Relaxed structures from a DFT study of the intrinsic stacking fault on (111) in a random diamond-cubic Ge0.75Sn0.25 alloy

They can include metastable forms and reference structures, such as a clean host or a free molecule. Learned potentials proposed many of the starting structures, and made any amorphous part.

The alloy (108 Ge and 36 Sn atoms), relaxed in r2SCAN:
144
Lattice="12.5253 -7.2315 0 0 14.463 0 2.0876 1.2053 20.4878" pbc="T T T"
Ge 8.347 -2.414 0.265
Sn 12.516 -2.413 0.293
Ge 10.405 1.239 0.322
Ge 8.337 4.901 0.29
Sn 6.326 1.211 0.41
Ge 4.222 4.779 0.364
Ge 6.362 8.543 0.443
Sn 2.176 1.2 0.495
Ge 12.351 4.753 0.492
Ge 10.263 8.492 0.483
Ge 4.317 12.018 0.51
Ge 2.03 8.375 0.557
Ge 10.444 1.246 2.786
Sn 8.191 -2.483 2.914
Ge 4.196 4.792 2.87
Sn 8.361 4.949 2.925
Ge 12.525 4.926 2.941
Ge 6.249 8.483 2.937
Ge 6.09 1.136 3.039
Ge 2.223 8.384 3.03
Ge 10.424 8.456 2.989
Ge 4.143 12.015 2.989
Sn 12.693 -2.488 3.069
Ge 2.117 1.184 3.099
Ge 6.128 6.122 3.636
Ge 2.1 13.241 3.694
Ge 4.133 2.459 3.791
Ge 10.558 6.121 3.821
Ge 12.542 -4.98 3.882
Ge 6.068 -1.204 3.865
Sn 10.423 -1.129 3.86
Sn 8.303 2.303 3.851
Sn 12.554 2.434 3.85
Ge 2.297 6.054 3.876
Ge 8.322 9.499 3.854
Ge 4.219 9.666 3.856
Ge 10.562 6.015 6.317
Sn 6.15 6.12 6.277
Ge 8.371 9.54 6.339
Ge 12.465 -4.933 6.378
Ge 6.185 -1.212 6.357
Sn 4.145 2.477 6.44
Ge 2.165 6.132 6.385
Ge 4.209 9.695 6.443
Sn 2.065 13.189 6.361
Ge 10.433 -1.085 6.477
Ge 8.42 2.197 6.482
Ge 12.495 2.376 6.516
Sn 8.411 4.74 7.102
Ge 10.417 8.358 7.135
Sn 12.543 -2.41 7.239
Ge 6.312 1.109 7.203
Sn 8.345 -2.439 7.277
Ge 1.97 1.199 7.285
Ge 12.465 4.73 7.29
Ge 2.097 8.483 7.259
Ge 6.296 8.544 7.26
Ge 4.242 12.061 7.285
Ge 10.49 1.172 7.368
Ge 4.083 4.959 7.357
Sn 6.201 1.108 9.84
Ge 2.107 1.186 9.777
Ge 12.563 4.767 9.798
Ge 4.112 4.921 9.844
Ge 1.988 8.388 9.784
Ge 6.308 8.449 9.773
Sn 10.391 8.42 9.783
Ge 4.174 12.143 9.794
Ge 8.35 -2.458 9.946
Ge 12.528 -2.322 9.894
Ge 10.553 1.087 9.851
Sn 8.356 4.876 9.867
Ge 4.072 2.507 10.536
Sn 4.132 9.66 10.551
Ge 2.077 13.28 10.611
Ge 10.442 -1.253 10.731
Ge 12.514 2.37 10.651
Ge 10.577 5.967 10.659
Ge 2.028 6.064 10.657
Ge 6.19 6.123 10.684
Sn 12.608 -4.757 10.816
Ge 6.272 -1.354 10.753
Sn 8.475 2.302 10.838
Ge 8.27 9.643 10.752
Ge 1.919 6.011 13.13
Ge 1.957 13.337 13.119
Ge 6.429 -1.284 13.231
Ge 10.437 -1.247 13.234
Ge 12.373 2.302 13.156
Sn 4.144 2.582 13.163
Ge 6.381 6.036 13.165
Sn 10.449 5.986 13.267
Ge 8.413 9.633 13.252
Sn 4.296 9.736 13.301
Ge 8.402 2.322 13.445
Ge 12.51 -4.783 13.452
Sn 4.211 -0.082 13.989
Ge 12.463 -0.029 13.98
Ge 6.405 3.694 13.965
Sn 4.136 7.076 14.042
Ge 10.425 -3.612 14.116
Ge 8.421 -0.071 14.129
Ge 1.968 3.754 14.148
Ge 8.316 7.298 14.11
Ge 12.544 7.296 14.14
Sn 1.892 10.888 14.094
Ge 6.493 10.891 14.139
Ge 10.434 3.49 14.198
Ge 10.439 -3.654 16.625
Ge 4.154 -0.054 16.582
Ge 8.474 -0.131 16.623
Sn 12.51 0.009 16.649
Sn 6.29 3.739 16.59
Ge 2.046 3.762 16.631
Ge 12.408 7.166 16.613
Ge 8.418 7.277 16.62
Ge 6.456 10.835 16.599
Ge 10.435 3.618 16.703
Ge 1.914 10.874 16.716
Sn 4.183 7.324 16.789
Sn 2.026 1.228 17.369
Ge 6.443 8.509 17.432
Sn 4.196 11.958 17.436
Ge 8.44 -2.452 17.516
Ge 12.463 -2.504 17.507
Sn 6.313 1.082 17.479
Ge 10.361 1.252 17.51
Ge 12.452 4.839 17.544
Ge 8.454 4.945 17.495
Ge 10.438 8.463 17.459
Ge 4.104 4.827 17.558
Ge 2.043 8.6 17.613
Ge 12.412 -2.487 19.992
Ge 8.4 -2.399 20.015
Ge 10.532 1.152 19.983
Ge 4.294 4.829 19.989
Ge 12.43 4.826 20.033
Ge 8.395 4.925 19.99
Ge 10.407 8.485 20.004
Ge 6.333 1.052 20.103
Sn 14.461 8.424 20.129
Sn 6.308 8.496 20.062
Ge 2.055 8.579 20.078
Sn 4.17 12.055 20.218

The alloy (108 Ge and 36 Sn atoms), relaxed in r2SCAN:
144
Lattice="12.5253 -7.2315 0 0 14.463 0 -2.0876 1.2053 20.4865" pbc="T T T"
Ge 8.349 -2.413 0.276
Sn -0.026 4.817 0.253
Ge 8.345 4.896 0.254
Sn 6.341 1.215 0.385
Ge 10.391 1.243 0.358
Ge 4.221 4.784 0.399
Ge 6.369 8.537 0.443
Ge 4.318 -2.434 0.511
Sn 2.152 1.21 0.499
Ge 12.322 4.748 0.515
Ge 2.007 8.377 0.529
Ge 10.26 8.483 0.495
Ge 10.428 1.264 2.841
Sn 8.207 -2.471 2.93
Ge 4.198 4.787 2.919
Sn 8.381 4.942 2.876
Ge 6.272 8.471 2.933
Ge 6.121 1.138 3.005
Sn 0.136 4.739 3.015
Ge 2.186 8.382 2.989
Ge 10.414 8.449 3.013
Ge 4.146 12.022 2.989
Ge -0.042 12.158 2.97
Ge 2.085 1.191 3.102
Ge 6.18 6.103 3.63
Ge 2.074 13.238 3.652
Ge 4.148 2.406 3.755
Ge 2.24 6.055 3.838
Ge 4.205 9.636 3.757
Ge 6.084 -1.183 3.859
Sn 10.438 -1.12 3.9
Ge -0.015 2.282 3.908
Sn 8.284 2.346 3.901
Ge 10.514 6.121 3.89
Ge 8.333 9.512 3.874
Sn 0.025 9.674 3.904
Ge 6.31 -1.133 6.342
Ge 1.954 6.126 6.323
Sn 6.386 6.053 6.263
Ge 4.186 9.543 6.278
Sn 1.945 13.224 6.293
Sn 4.177 2.296 6.38
Ge -0.107 2.446 6.415
Ge 10.444 6.007 6.419
Ge 8.377 9.562 6.366
Ge 10.53 -1.095 6.527
Ge 8.433 2.364 6.551
Ge -0.028 9.647 6.594
Ge 6.283 8.513 7.126
Ge 1.91 1.221 7.179
Ge -0.01 4.874 7.23
Sn 4.069 4.915 7.205
Ge 2.106 8.45 7.231
Ge 10.408 8.39 7.248
Sn 8.402 -2.415 7.265
Ge 6.388 1.14 7.319
Ge 8.464 4.752 7.27
Ge -0.125 12.026 7.319
Sn 4.243 11.999 7.292
Ge 10.466 1.204 7.391
Ge 10.479 -6.051 9.759
Sn 2.001 1.125 9.814
Ge 6.398 1.058 9.817
Ge 8.43 4.77 9.788
Ge -0.032 4.894 9.769
Ge 2.155 8.414 9.76
Sn 6.222 8.443 9.772
Ge -0.029 12.145 9.819
Ge 8.339 -2.328 9.913
Ge 10.344 1.152 9.875
Sn 4.18 4.875 9.943
Ge 4.194 11.994 9.953
Ge -0.106 2.513 10.547
Ge 10.399 -1.199 10.641
Ge 6.429 5.977 10.627
Ge 10.43 6.061 10.645
Sn -0.009 9.652 10.557
Ge 8.332 2.372 10.662
Ge 2.004 6.111 10.711
Ge 2.1 13.115 10.717
Sn 8.45 -4.768 10.813
Ge 6.268 -1.257 10.753
Sn 4.31 2.267 10.806
Ge 4.096 9.634 10.758
Ge 10.286 -1.244 13.12
Ge 10.31 6.116 13.139
Ge 2.262 -1.283 13.209
Ge 6.265 -1.246 13.246
Ge 8.193 2.304 13.16
Sn -0.032 2.587 13.17
Ge 2.19 6.036 13.187
Sn 6.289 5.989 13.244
Ge 4.239 9.63 13.255
Sn 0.142 9.732 13.305
Ge 4.232 2.312 13.421
Ge 8.347 -4.788 13.451
Ge 8.304 -0.037 13.963
Ge 2.239 3.687 13.957
Sn 0.05 14.383 13.986
Ge 4.247 -0.071 14.134
Sn 10.256 3.653 14.077
Sn -0.047 7.079 14.063
Ge 4.148 7.291 14.1
Ge 6.258 10.846 14.108
Ge 2.329 10.899 14.147
Ge 10.323 -3.483 14.167
Ge 6.255 3.493 14.19
Ge 8.37 7.297 14.15
Ge 10.399 -3.474 16.646
Ge 4.297 -0.13 16.63
Sn 8.342 0 16.633
Sn 2.12 3.734 16.581
Ge 8.232 7.163 16.617
Ge 4.246 7.275 16.612
Ge 2.282 10.841 16.611
Ge 6.265 10.806 16.616
Ge -0.012 14.412 16.579
Ge 6.255 3.618 16.695
Ge 10.271 3.641 16.699
Sn 0.002 7.329 16.807
Ge 2.269 8.509 17.434
Sn 10.377 8.452 17.371
Sn 0.016 11.965 17.445
Ge 4.27 -2.452 17.521
Ge 8.281 -2.51 17.504
Sn 2.136 1.087 17.492
Ge 6.195 1.248 17.497
Ge 8.28 4.829 17.53
Ge 4.273 4.947 17.492
Ge 6.262 8.463 17.453
Ge 10.378 1.374 17.611
Ge -0.064 4.826 17.56
Ge 8.222 -2.499 19.987
Ge 4.225 -2.399 20.021
Ge 6.365 1.147 19.974
Ge 0.12 4.836 19.992
Ge 8.252 4.813 20.017
Ge 4.21 4.932 19.987
Ge 6.231 8.484 19.993
Ge 2.147 1.067 20.116
Ge 10.379 1.353 20.073
Sn 10.275 8.413 20.131
Sn 2.129 8.496 20.069
Sn -0.021 12.071 20.231

The alloy (108 Ge and 36 Sn atoms), relaxed in r2SCAN:
144
Lattice="12.5253 -7.2315 0 0 14.463 0 0 -2.4105 20.4874" pbc="T T T"
Ge 8.356 -2.416 0.235
Sn 12.513 -2.411 0.288
Ge 10.405 1.224 0.332
Ge 8.338 4.902 0.258
Sn 6.334 1.207 0.435
Ge 4.215 4.787 0.37
Ge 10.261 -5.977 0.511
Ge 4.31 -2.441 0.505
Sn 2.16 1.199 0.481
Ge 12.342 4.747 0.507
Ge 2.014 8.35 0.545
Ge 6.365 8.531 0.457
Ge 10.45 1.229 2.801
Sn 8.22 -2.477 2.87
Ge 4.183 4.798 2.881
Sn 8.366 4.961 2.878
Ge 10.423 -6.005 3.035
Ge 4.137 -2.442 2.981
Ge 12.512 4.931 2.961
Ge 2.199 8.353 3.012
Ge 6.257 8.47 2.957
Ge 6.112 1.128 3.074
Ge 2.098 1.193 3.079
Sn 0.164 4.761 3.064
Ge 6.143 6.094 3.643
Ge 2.09 -1.204 3.694
Ge 4.12 2.452 3.749
Sn 8.331 2.341 3.839
Ge 4.188 9.647 3.771
Ge 8.323 -4.926 3.86
Ge 6.103 -1.244 3.852
Sn 10.423 -1.141 3.91
Ge 0.022 2.285 3.902
Ge 2.28 6.044 3.941
Ge 10.532 6.11 3.856
Sn 0.031 9.662 3.853
Ge 8.368 -4.714 6.336
Ge 6.309 -1.377 6.337
Sn 6.271 5.949 6.279
Ge 4.071 9.665 6.292
Sn 2.041 -1.218 6.363
Ge 0.02 2.478 6.399
Sn 4.079 2.497 6.372
Ge 10.472 5.917 6.361
Ge 10.443 -1.175 6.549
Ge 12.501 2.35 6.518
Ge 8.566 2.351 6.46
Ge 2.088 6.102 6.489
Ge 4.238 -2.485 7.138
Ge 8.454 4.714 7.128
Ge 8.401 -2.425 7.24
Ge 12.517 -2.384 7.247
Sn 6.363 1.117 7.165
Sn 10.424 -6.047 7.28
Ge 1.965 1.275 7.308
Ge 12.443 4.707 7.279
Ge 2.078 8.512 7.26
Sn 6.247 8.544 7.292
Ge 10.519 1.153 7.367
Ge 4.102 4.917 7.353
Sn 4.119 -2.5 9.787
Ge 8.449 -2.533 9.765
Ge 12.424 -2.466 9.774
Ge 2.006 1.282 9.809
Ge 4.205 4.829 9.833
Sn 8.32 4.814 9.775
Ge 2.088 8.546 9.786
Ge 0.021 12.027 9.777
Ge 10.414 -5.932 9.922
Sn 6.265 1.236 9.917
Ge 10.505 1.153 9.853
Ge 6.26 8.42 9.952
Ge 1.989 -1.12 10.523
Ge 12.462 -4.789 10.647
Ge 10.413 -1.263 10.63
Sn 2.028 6.061 10.558
Ge 0.005 9.674 10.649
Ge 8.342 -4.845 10.734
Ge 8.492 2.356 10.658
Ge 4.086 2.489 10.687
Ge 6.189 6.04 10.738
Ge 4.18 9.514 10.748
Sn 6.391 -1.345 10.837
Sn 10.527 6.091 10.827
Ge 12.361 -4.837 13.123
Ge 10.275 -1.324 13.141
Ge 12.405 2.502 13.145
Ge 8.346 -4.849 13.236
Sn 2.063 -1.038 13.153
Ge 4.287 2.415 13.166
Ge 6.33 6.027 13.242
Ge 4.338 9.577 13.23
Sn 8.364 2.377 13.264
Sn 2.198 6.133 13.305
Ge 6.316 -1.303 13.446
Ge 10.428 6.067 13.46
Ge 10.379 -3.646 13.978
Ge 4.32 0.075 13.962
Sn 2.048 3.47 14.037
Sn 2.13 10.774 14.016
Ge 12.416 -7.092 14.144
Ge 6.332 -3.687 14.143
Sn 12.317 0.044 14.087
Ge 6.228 3.688 14.102
Ge 10.456 3.685 14.149
Ge 8.341 7.246 14.111
Ge 4.406 7.285 14.129
Ge 8.346 -0.121 14.191
Ge 12.49 -7.087 16.626
Ge 6.384 -3.749 16.635
Sn 10.421 -3.612 16.646
Sn 4.202 0.122 16.586
Ge 10.318 3.549 16.618
Ge 6.33 3.664 16.616
Ge 4.367 7.224 16.594
Ge 8.353 7.199 16.62
Ge 2.071 10.797 16.608
Ge 8.344 0.004 16.697
Ge 12.345 0.028 16.707
Sn 2.095 3.712 16.784
Sn 12.458 4.843 17.373
Ge 4.355 4.896 17.426
Sn 2.102 8.336 17.442
Ge 10.381 -6.128 17.504
Sn 4.23 -2.528 17.495
Ge 8.273 -2.363 17.503
Ge 10.363 1.217 17.546
Ge 6.36 1.328 17.495
Ge 8.351 4.852 17.454
Ge 6.351 8.389 17.522
Ge 12.475 -2.249 17.598
Ge 2.017 1.214 17.555
Ge 10.33 -6.118 19.99
Ge 8.443 -2.464 19.975
Ge 2.204 1.216 19.986
Ge 10.342 1.197 20.036
Ge 6.298 1.303 19.995
Ge 8.321 4.871 19.998
Ge 6.31 8.438 20.023
Ge 4.246 -2.557 20.116
Ge 12.482 -2.277 20.058
Sn 12.359 4.798 20.132
Sn 4.22 4.882 20.057
Sn 2.073 8.426 20.23

The alloy (108 Ge and 36 Sn atoms), relaxed in r2SCAN:
144
Lattice="12.5253 -7.2315 0 0 14.463 0 -2.0876 1.2053 20.4839" pbc="T T T"
Ge 8.352 -2.408 0.25
Ge 10.408 1.235 0.317
Sn -0.025 4.811 0.329
Ge 8.339 4.906 0.303
Sn 6.339 1.218 0.414
Ge 4.214 4.787 0.384
Ge 6.357 8.548 0.426
Ge 4.328 -2.439 0.545
Sn 2.157 1.189 0.466
Ge 12.334 4.742 0.51
Ge 10.265 8.482 0.51
Ge 2.007 8.358 0.559
Ge 10.454 1.256 2.784
Sn 8.21 -2.465 2.896
Ge 4.18 4.795 2.897
Sn 8.36 4.964 2.936
Ge 6.247 8.489 2.913
Ge 10.423 -6.016 3.027
Ge 6.11 1.15 3.043
Ge 2.185 8.36 3.021
Ge 4.157 12.023 3.03
Ge -0.022 12.149 2.965
Ge 2.094 1.171 3.063
Sn 0.138 4.731 3.108
Ge 6.13 6.138 3.631
Ge 4.111 2.431 3.744
Ge 2.085 13.238 3.681
Sn 8.325 2.328 3.849
Ge 8.317 9.521 3.832
Ge 4.185 9.633 3.793
Ge 6.115 -1.183 3.875
Sn 10.416 -1.104 3.889
Ge 0.025 2.238 3.921
Ge 2.261 6.038 3.907
Ge 10.543 6.117 3.88
Sn 0.03 9.663 3.894
Sn 6.221 6.19 6.25
Ge 6.339 -1.132 6.347
Ge 4.052 9.567 6.307
Ge 8.353 9.585 6.287
Sn 2.058 13.165 6.323
Ge 0.046 2.328 6.409
Sn 4.1 2.38 6.351
Ge 2.057 6.034 6.406
Ge 10.497 6.036 6.377
Ge 10.429 -1.052 6.5
Ge 8.58 2.324 6.455
Ge -0.007 9.61 6.565
Ge 4.252 -0.108 7.146
Sn 6.428 3.593 7.148
Ge 8.462 7.276 7.077
Sn 10.438 -3.583 7.191
Ge 1.985 3.668 7.25
Ge 2.091 10.717 7.248
Sn 6.212 10.819 7.235
Ge 8.371 0.02 7.329
Ge 10.49 3.653 7.29
Ge 0 7.219 7.284
Ge 4.039 7.284 7.273
Ge -0.038 14.463 7.323
Sn 8.36 7.21 9.715
Ge 2.196 10.839 9.744
Ge 10.481 -3.557 9.829
Sn 4.189 -0.124 9.775
Ge 8.379 -0.043 9.848
Ge 10.382 3.638 9.803
Ge 1.947 3.698 9.755
Ge 0.006 7.118 9.792
Ge 4.092 7.306 9.784
Sn 6.314 3.656 9.894
Ge 6.2 10.878 9.907
Ge -0.015 14.431 9.852
Ge -0.037 2.437 10.549
Sn 0.035 9.624 10.53
Ge 10.461 -1.224 10.617
Ge 2.083 6.041 10.627
Ge 6.135 6.153 10.598
Ge 6.354 -1.262 10.745
Ge 8.429 2.335 10.723
Ge 10.462 5.97 10.681
Ge 4.176 9.665 10.708
Ge 2.034 13.147 10.656
Sn 8.371 -4.72 10.82
Sn 4.017 2.436 10.776
Ge 10.288 -1.246 13.113
Ge 2.236 5.997 13.146
Ge 2.259 -1.286 13.172
Ge 8.225 2.283 13.216
Sn 0.004 2.567 13.19
Sn 6.23 6.031 13.229
Ge 10.316 6.088 13.178
Ge 4.249 9.641 13.244
Ge 6.282 -1.256 13.253
Sn 0.127 9.729 13.295
Ge 4.182 2.341 13.409
Ge 8.333 -4.777 13.467
Ge 8.312 -0.055 14.004
Ge 2.229 3.697 14.04
Sn -0.014 7.057 14.01
Sn 0.057 14.366 14.016
Ge 10.335 -3.492 14.147
Ge 4.245 -0.062 14.087
Ge 6.241 3.504 14.141
Sn 10.262 3.643 14.146
Ge 4.122 7.311 14.132
Ge 8.356 7.293 14.123
Ge 2.323 10.9 14.116
Ge 6.252 10.85 14.143
Ge 10.401 -3.482 16.632
Ge 4.299 -0.123 16.592
Sn 2.11 3.744 16.649
Ge 8.217 7.157 16.596
Ge 4.231 7.287 16.636
Ge 2.283 10.845 16.588
Ge 6.264 10.808 16.643
Ge -0.008 14.402 16.607
Sn 8.344 -0.01 16.663
Ge 6.247 3.625 16.664
Ge 10.279 3.636 16.757
Sn 0.016 7.315 16.765
Sn 10.366 8.442 17.355
Ge 2.258 8.519 17.432
Ge 8.294 -2.52 17.519
Ge 4.264 -2.44 17.507
Sn 2.149 1.077 17.498
Ge 6.189 1.256 17.48
Ge 8.268 4.831 17.532
Ge 4.282 4.954 17.51
Ge 6.261 8.461 17.466
Sn 0.034 11.957 17.474
Ge 10.402 1.349 17.611
Ge -0.084 4.833 17.579
Ge 8.239 -2.502 20.002
Ge 4.222 -2.39 20.008
Ge 6.359 1.156 19.96
Ge 0.105 4.837 20.008
Ge 8.244 4.821 20.024
Ge 4.219 4.934 20.006
Ge 6.233 8.483 20.009
Ge 2.166 1.051 20.12
Ge 10.399 1.327 20.071
Sn 10.268 8.404 20.115
Sn 2.121 8.499 20.062
Sn -0.002 12.053 20.259

The alloy (108 Ge and 36 Sn atoms), relaxed in r2SCAN:
144
Lattice="12.5253 -7.2315 0 0 14.463 0 0 -2.4105 20.4852" pbc="T T T"
Ge 8.353 -2.413 0.258
Sn 12.513 -2.419 0.309
Ge 10.406 1.235 0.333
Ge 8.338 4.904 0.282
Sn 6.34 1.216 0.414
Ge 4.21 4.789 0.381
Ge 6.357 8.55 0.429
Ge 10.267 -5.982 0.496
Ge 4.328 -2.444 0.541
Sn 2.156 1.187 0.485
Ge 12.333 4.748 0.52
Ge 2.017 8.346 0.552
Ge 10.448 1.248 2.799
Sn 8.21 -2.473 2.902
Ge 4.175 4.8 2.898
Sn 8.365 4.958 2.909
Ge 6.247 8.491 2.92
Ge 10.426 -6.022 3.013
Ge 4.158 -2.445 3.027
Ge 6.117 1.144 3.044
Ge 12.502 4.923 2.972
Ge 2.198 8.344 3.019
Ge 2.096 1.163 3.084
Sn 0.16 4.734 3.085
Ge 6.139 6.133 3.609
Ge 2.089 -1.238 3.703
Ge 4.118 2.435 3.73
Ge 8.329 -4.95 3.827
Ge 4.18 9.635 3.807
Ge 6.113 -1.188 3.885
Sn 10.429 -1.126 3.876
Ge 0.02 2.251 3.903
Sn 8.322 2.337 3.858
Ge 10.531 6.115 3.882
Sn 0.042 9.661 3.856
Ge 2.263 6.034 3.952
Sn 6.242 6.189 6.221
Ge 8.371 -4.884 6.279
Sn 4.108 2.394 6.328
Ge 4.043 9.571 6.329
Sn 2.066 -1.317 6.352
Ge 6.338 -1.135 6.36
Ge 0.034 2.343 6.384
Ge 10.483 6.036 6.383
Ge 10.44 -1.072 6.484
Ge 8.575 2.345 6.467
Ge 12.524 2.381 6.506
Ge 2.055 6.03 6.479
Ge 4.254 -0.082 7.138
Ge 8.452 7.283 7.11
Sn 6.231 -3.664 7.223
Sn 10.435 -3.591 7.242
Sn 6.419 3.615 7.176
Ge 12.479 -7.211 7.257
Ge 8.394 0.019 7.282
Ge 12.49 0.03 7.286
Ge 1.981 3.622 7.275
Ge 10.527 3.639 7.267
Ge 4.089 7.281 7.269
Ge 2.061 10.688 7.305
Ge 0.009 0.022 9.745
Sn 4.118 0.002 9.761
Ge 8.454 -0.013 9.772
Ge 12.415 0.041 9.79
Ge 1.994 3.546 9.793
Ge 10.488 3.519 9.769
Ge 4.219 7.335 9.768
Sn 8.308 7.3 9.764
Ge 2.079 10.772 9.835
Ge 6.287 -3.706 9.888
Ge 10.418 -3.598 9.908
Sn 6.266 3.649 9.929
Ge 1.965 -1.268 10.517
Sn 2.07 6.068 10.546
Ge 12.473 -4.862 10.626
Ge 8.478 2.317 10.596
Ge 12.502 2.376 10.629
Ge 8.363 -4.738 10.749
Ge 10.436 -1.205 10.656
Ge 4.049 2.45 10.699
Ge 4.214 9.643 10.69
Sn 6.373 -1.249 10.779
Sn 10.502 5.948 10.776
Ge 6.174 6.152 10.76
Ge 12.357 -4.877 13.119
Ge 12.389 2.48 13.145
Ge 10.279 -1.301 13.174
Sn 2.061 -1.06 13.157
Ge 4.278 2.387 13.184
Sn 8.365 2.36 13.236
Ge 4.357 9.592 13.206
Ge 8.346 -4.847 13.254
Sn 2.212 6.116 13.308
Ge 6.323 6.07 13.267
Ge 6.32 -1.272 13.419
Ge 10.419 6.049 13.436
Ge 10.387 -3.647 13.974
Ge 4.315 0.057 13.991
Sn 2.038 3.448 14.04
Sn 2.129 10.749 14.012
Ge 12.408 -7.121 14.145
Ge 6.335 -3.661 14.13
Sn 12.336 0.033 14.117
Ge 6.227 3.693 14.076
Ge 10.446 3.674 14.141
Ge 8.351 7.247 14.125
Ge 4.397 7.307 14.142
Ge 8.342 -0.117 14.21
Ge 12.483 -7.099 16.63
Ge 6.384 -3.729 16.623
Sn 10.428 -3.611 16.643
Sn 4.2 0.113 16.61
Ge 10.308 3.545 16.611
Ge 6.331 3.669 16.596
Ge 4.361 7.239 16.605
Ge 8.361 7.2 16.63
Ge 2.073 10.784 16.605
Ge 8.337 0.008 16.711
Ge 12.356 0.026 16.736
Sn 2.091 3.707 16.787
Sn 12.456 4.831 17.361
Ge 4.354 4.901 17.41
Ge 10.382 -6.122 17.512
Sn 4.225 -2.536 17.509
Ge 8.279 -2.361 17.504
Ge 10.361 1.22 17.546
Ge 6.357 1.342 17.499
Ge 8.346 4.852 17.457
Sn 2.105 8.343 17.481
Ge 6.354 8.408 17.508
Ge 12.476 -2.253 17.614
Ge 2.011 1.21 17.561
Ge 10.329 -6.112 19.999
Ge 8.45 -2.464 19.976
Ge 2.199 1.211 19.995
Ge 10.338 1.205 20.033
Ge 6.297 1.319 19.998
Sn 4.217 4.882 20.044
Ge 8.316 4.872 20.001
Ge 6.312 8.457 20.008
Ge 4.247 -2.563 20.13
Ge 12.481 -2.28 20.073
Sn 12.361 4.791 20.118
Sn 2.078 8.435 20.269

The alloy (108 Ge and 36 Sn atoms), relaxed in r2SCAN:
144
Lattice="12.5253 -7.2315 0 0 14.463 0 2.0876 1.2053 20.48" pbc="T T T"
Ge 8.352 -2.407 0.267
Sn 12.511 -2.422 0.31
Ge 10.404 1.234 0.332
Ge 8.338 4.903 0.297
Sn 6.338 1.217 0.41
Ge 4.214 4.782 0.39
Ge 6.356 8.549 0.443
Sn 2.156 1.189 0.478
Ge 12.338 4.749 0.517
Ge 2.022 8.354 0.547
Ge 10.275 8.482 0.495
Ge 4.328 12.017 0.547
Ge 10.443 1.248 2.795
Sn 8.212 -2.462 2.911
Ge 4.179 4.793 2.907
Sn 8.363 4.957 2.928
Ge 6.246 8.492 2.934
Ge 6.116 1.154 3.039
Ge 12.508 4.923 2.97
Ge 2.206 8.357 3.011
Ge 10.435 8.443 3.007
Ge 4.162 12.016 3.038
Sn 12.676 -2.501 3.086
Ge 2.098 1.172 3.078
Ge 6.135 6.134 3.628
Ge 2.094 13.235 3.689
Ge 4.118 2.427 3.755
Sn 12.564 2.422 3.841
Ge 8.337 9.515 3.814
Ge 4.183 9.633 3.848
Ge 12.545 -4.985 3.915
Ge 6.11 -1.173 3.879
Sn 10.43 -1.119 3.892
Sn 8.322 2.33 3.873
Ge 2.257 6.042 3.911
Ge 10.537 6.117 3.874
Sn 6.232 6.188 6.243
Ge 6.335 -1.12 6.35
Ge 8.385 9.578 6.259
Sn 2.071 13.158 6.332
Ge 12.558 -4.894 6.402
Sn 4.111 2.374 6.364
Ge 2.044 6.033 6.413
Ge 10.491 6.034 6.371
Ge 4.037 9.56 6.394
Ge 10.446 -1.071 6.504
Ge 8.578 2.324 6.487
Ge 12.512 2.36 6.484
Ge 8.459 7.287 7.094
Ge 4.253 -0.11 7.197
Sn 6.43 3.608 7.181
Ge 10.533 3.635 7.246
Ge 1.977 3.661 7.227
Sn 6.265 10.823 7.197
Sn 10.435 -3.59 7.251
Ge 8.39 -0.001 7.319
Ge 12.516 0.013 7.29
Ge 4.046 7.229 7.297
Ge 12.489 7.238 7.271
Ge 2.014 10.712 7.272
Ge 10.551 3.61 9.742
Ge 2.021 3.701 9.723
Sn 8.377 7.289 9.748
Sn 4.168 -0.057 9.848
Ge 8.413 -0.121 9.822
Ge 12.508 -0.012 9.809
Ge 12.495 7.148 9.767
Ge 4.1 7.193 9.808
Ge 1.955 10.841 9.777
Ge 10.37 -3.556 9.911
Sn 6.203 3.682 9.926
Ge 6.402 10.903 9.851
Ge 12.5 2.364 10.629
Ge 3.983 2.493 10.579
Ge 10.508 5.933 10.564
Ge 2.031 6.026 10.603
Sn 4.179 9.71 10.572
Ge 1.935 13.175 10.638
Sn 12.497 -4.845 10.75
Ge 6.413 -1.254 10.729
Ge 10.469 -1.218 10.684
Ge 6.185 6.165 10.712
Sn 8.483 2.333 10.77
Ge 8.386 9.748 10.763
Ge 1.914 5.98 13.103
Ge 1.925 13.313 13.149
Ge 6.478 -1.26 13.231
Ge 10.44 -1.239 13.218
Ge 12.363 2.299 13.154
Sn 4.133 2.582 13.205
Ge 6.389 6.047 13.195
Sn 10.428 5.978 13.211
Sn 4.295 9.739 13.331
Ge 8.437 9.661 13.274
Ge 12.501 -4.796 13.422
Ge 8.42 2.334 13.413
Sn 4.216 -0.104 13.978
Ge 12.469 -0.037 13.966
Ge 6.418 3.693 13.972
Sn 4.123 7.065 14.037
Ge 10.443 -3.598 14.128
Ge 8.445 -0.048 14.139
Ge 8.327 7.312 14.113
Ge 12.513 7.289 14.129
Sn 1.883 10.872 14.124
Ge 6.503 10.908 14.141
Ge 10.434 3.501 14.194
Ge 1.949 3.743 14.156
Ge 10.448 -3.647 16.633
Ge 4.16 -0.07 16.575
Ge 8.482 -0.119 16.628
Sn 12.512 0 16.638
Sn 6.294 3.732 16.597
Ge 2.034 3.754 16.637
Ge 12.386 7.16 16.602
Ge 8.425 7.282 16.62
Ge 6.457 10.844 16.604
Ge 10.429 3.625 16.7
Ge 1.911 10.866 16.741
Sn 4.176 7.318 16.784
Sn 2.017 1.209 17.34
Ge 6.439 8.507 17.417
Ge 12.462 -2.506 17.521
Ge 8.443 -2.444 17.515
Sn 6.31 1.074 17.49
Ge 10.369 1.256 17.5
Ge 12.444 4.837 17.546
Ge 8.448 4.951 17.501
Ge 10.435 8.469 17.469
Sn 4.193 11.953 17.463
Ge 4.099 4.82 17.555
Ge 2.034 8.586 17.616
Ge 12.411 -2.494 20.002
Ge 8.401 -2.393 20.014
Ge 10.537 1.153 19.971
Ge 4.288 4.826 19.989
Ge 12.424 4.821 20.034
Ge 8.388 4.932 19.997
Sn 6.307 8.491 20.049
Ge 10.406 8.487 20.012
Ge 6.333 1.048 20.118
Ge 14.569 1.333 20.075
Sn 14.45 8.403 20.1
Sn 4.168 12.053 20.251
